Relaxed crystal structures

RbZnBe3F9 (P-6c2), relaxed in r2SCAN:
{"group": "P-6c2", "cell": {"a": 6.674, "c": 9.674}, "sites": [["Rb", "2a", 0, 0, 0], ["Zn", "2c", "1/3", "2/3", 0], ["Be", "6k", 0.4561, 0.056, 0.25], ["F", "6k", 0.4248, 0.2766, 0.25], ["F", "12l", 0.0817, 0.4213, 0.1192]]}

Rb3SiF7 (Pm-3m), relaxed in r2SCAN:
{"group": "Pm-3m", "cell": {"a": 5.786}, "sites": [["Rb", "3c", 0, 0.5, 0.5], ["Si", "1a", 0, 0, 0], ["F", "1b", 0.5, 0.5, 0.5], ["F", "6e", 0.2916, 0, 0]]}

Rb3SiF7 (P4/mbm), relaxed in r2SCAN:
{"group": "P4/mbm", "cell": {"a": 7.888, "c": 5.813}, "sites": [["Si", "2d", 0, 0.5, 0], ["Rb", "2a", 0, 0, 0], ["Rb", "4h", 0.1925, 0.6925, 0.5], ["F", "2b", 0, 0, 0.5], ["F", "4g", 0.1517, 0.6517, 0], ["F", "8k", 0.393, 0.893, 0.2078]]}

RbLiBeF4 (P63), relaxed in r2SCAN:
{"group": "P6_3", "cell": {"a": 5.144, "c": 8.766}, "sites": [["Rb", "2a", 0, 0, 0], ["Be", "2b", "1/3", "2/3", 0.1963], ["Li", "2b", "1/3", "2/3", 0.8078], ["F", "2b", "1/3", "2/3", 0.0184], ["F", "6c", 0.3564, 0.3931, 0.2518]]}

RbMgBe2F7 (R-3m), relaxed in r2SCAN:
{"group": "R-3m", "cell": {"a": 5.481, "c": 37.327}, "sites": [["Rb", "6c", 0, 0, 0.3714], ["Mg", "6c", 0, 0, 0.2453], ["Be", "6c", 0, 0, 0.0429], ["Be", "6c", 0, 0, 0.4588], ["F", "3a", 0, 0, 0], ["F", "3b", 0, 0, 0.5], ["F", "18h", 0.8416, 0.1584, 0.0524], ["F", "18h", 0.4852, 0.5148, 0.1102]]}

RbTl2Al2F9 (P4bm), relaxed in r2SCAN:
{"group": "P4bm", "cell": {"a": 5.051, "c": 16.086}, "sites": [["Al", "2a", 0, 0, 0], ["Al", "2a", 0, 0, 0.3973], ["Tl", "2b", 0.5, 0, 0.1996], ["Tl", "2b", 0.5, 0, 0.5962], ["Rb", "2b", 0.5, 0, 0.8061], ["F", "2a", 0, 0, 0.1101], ["F", "2a", 0, 0, 0.8899], ["F", "2a", 0, 0, 0.2867], ["F", "2a", 0, 0, 0.5074], ["F", "2a", 0, 0, 0.6995], ["F", "4c", 0.3011, 0.8011, -0.0004], ["F", "4c", 0.1999, 0.6999, 0.3968]]}

CsRbAl2F8 (P4/mmm), relaxed in r2SCAN:
{"group": "P4/mmm", "cell": {"a": 3.657, "c": 26.331}, "sites": [["Cs", "2h", 0.5, 0.5, 0.0689], ["Rb", "2h", 0.5, 0.5, 0.3131], ["Al", "2g", 0, 0, 0.194], ["Al", "2g", 0, 0, 0.4319], ["F", "1a", 0, 0, 0], ["F", "1b", 0, 0, 0.5], ["F", "2g", 0, 0, 0.1269], ["F", "2g", 0, 0, 0.261], ["F", "2g", 0, 0, 0.365], ["F", "4i", 0, 0.5, 0.194], ["F", "4i", 0, 0.5, 0.4324]]}

Cs2Rb2Al5F19 (P4/mmm), relaxed in r2SCAN:
{"group": "P4/mmm", "cell": {"a": 3.647, "c": 29.952}, "sites": [["Rb", "2h", 0.5, 0.5, 0.0564], ["Cs", "2h", 0.5, 0.5, 0.3896], ["Al", "2g", 0, 0, 0.1596], ["Al", "2g", 0, 0, 0.2794], ["Al", "1b", 0, 0, 0.5], ["F", "1a", 0, 0, 0], ["F", "2g", 0, 0, 0.1008], ["F", "2g", 0, 0, 0.2195], ["F", "2g", 0, 0, 0.3383], ["F", "2g", 0, 0, 0.441], ["F", "4i", 0, 0.5, 0.1601], ["F", "4i", 0, 0.5, 0.279], ["F", "2e", 0, 0.5, 0.5]]}

FrRbAl2F8 (P4/mmm), relaxed in r2SCAN:
{"group": "P4/mmm", "cell": {"a": 3.672, "c": 26.597}, "sites": [["Fr", "2h", 0.5, 0.5, 0.0707], ["Rb", "2h", 0.5, 0.5, 0.3154], ["Al", "2g", 0, 0, 0.1979], ["Al", "2g", 0, 0, 0.4326], ["F", "1a", 0, 0, 0], ["F", "1b", 0, 0, 0.5], ["F", "2g", 0, 0, 0.1315], ["F", "2g", 0, 0, 0.264], ["F", "2g", 0, 0, 0.3666], ["F", "4i", 0, 0.5, 0.1978], ["F", "4i", 0, 0.5, 0.4332]]}

Fr2Rb2Al5F19 (P4mm), relaxed in r2SCAN:
{"group": "P4mm", "cell": {"a": 3.658, "c": 30.233}, "sites": [["Fr", "1b", 0.5, 0.5, 0.0625], ["Fr", "1b", 0.5, 0.5, 0.938], ["Rb", "1b", 0.5, 0.5, 0.2784], ["Rb", "1b", 0.5, 0.5, 0.6039], ["Al", "1a", 0, 0, 0.1748], ["Al", "1a", 0, 0, 0.3818], ["Al", "1a", 0, 0, 0.5005], ["Al", "1a", 0, 0, 0.7073], ["Al", "1a", 0, 0, 0.8259], ["F", "1a", 0, 0, 0.0003], ["F", "1a", 0, 0, 0.1163], ["F", "1a", 0, 0, 0.2331], ["F", "1a", 0, 0, 0.3237], ["F", "1a", 0, 0, 0.4412], ["F", "1a", 0, 0, 0.5587], ["F", "1a", 0, 0, 0.6491], ["F", "1a", 0, 0, 0.7666], ["F", "1a", 0, 0, 0.8843], ["F", "2c", 0.5, 0, 0.1747], ["F", "2c", 0.5, 0, 0.3824], ["F", "2c", 0.5, 0, 0.5], ["F", "2c", 0.5, 0, 0.7078], ["F", "2c", 0.5, 0, 0.8255]]}

RbBe2F5 (P321), relaxed in r2SCAN:
{"group": "P321", "cell": {"a": 4.652, "c": 6.134}, "sites": [["Rb", "1b", 0, 0, 0.5], ["Be", "2d", "1/3", "2/3", 0.0937], ["F", "2d", "1/3", "2/3", 0.3367], ["F", "3e", 0.3763, 0, 0]]}
